Crystal record: Sc3Sn4Si (P-6)

Sc3Sn4Si was derived from Sc3Si5 (P-62m; itself a constructed crystal) by replacing 80% of the Si by Sn in an ordered pattern.

Method
The geometry is from r2SCAN (VASP, 450 eV cutoff) under symmetry constraints. Values from PBEsol (VASP) and the machine-learned potential PET-OMAD-S follow a separate relaxation.

Computing times, on virtual CPUs of a shared Intel Xeon server
Method | k-points | One run
r2SCAN (VASP) | 7×7×10 | not given
r2SCAN (GPAW) | 7×7×10 | 5.5 min on 8 CPUs
PBEsol (VASP) | 7×7×10 | not given
OFR2 (VASP) | 7×7×10 | not given
MS2 (VASP) | 7×7×10 | not given
PET-OMAD-S | n/a | under 1 s on 1 CPU
One run is the wall time to compute the 8-atom cell from scratch, at fixed geometry with those k-points, plus any analysis of its bands, orbitals and charges, which differs between methods.

The density of states is a broadened average over interpolated bands, and can be 20% or more from the value at the Fermi level itself.

Structure
data_Sc3Sn4Si
_symmetry_space_group_name_H-M 'P-6'
_symmetry_Int_Tables_number 174
_cell_length_a 7.328
_cell_length_b 7.328
_cell_length_c 3.934
_cell_angle_alpha 90
_cell_angle_beta 90
_cell_angle_gamma 120
loop_
_atom_site_label
_atom_site_fract_x
_atom_site_fract_y
_atom_site_fract_z
Sn1 0.3333 0.6667 0.5
Si1 0.6667 0.3333 0.5
Sn2 0.2539 0.2375 0.5
Sc1 0.4111 0.0228 0

Properties
Formation energy (eV/atom): r2SCAN gives −0.421, PBEsol gives −0.488, PET-OMAD-S gives −0.497
Volume per atom (Å³): r2SCAN gives 22.87, PBEsol gives 22.15, PET-OMAD-S gives 22.07
Bulk modulus (GPa): PET-OMAD-S gives 65
Density of states within 0.4 eV of E_F (states/eV per atom): r2SCAN gives 0.56, PBEsol gives 0.62

It has no band gap in r2SCAN.

Stability
At 0 K, PET-OMAD-S finds no imaginary vibration in a supercell of 16 atoms.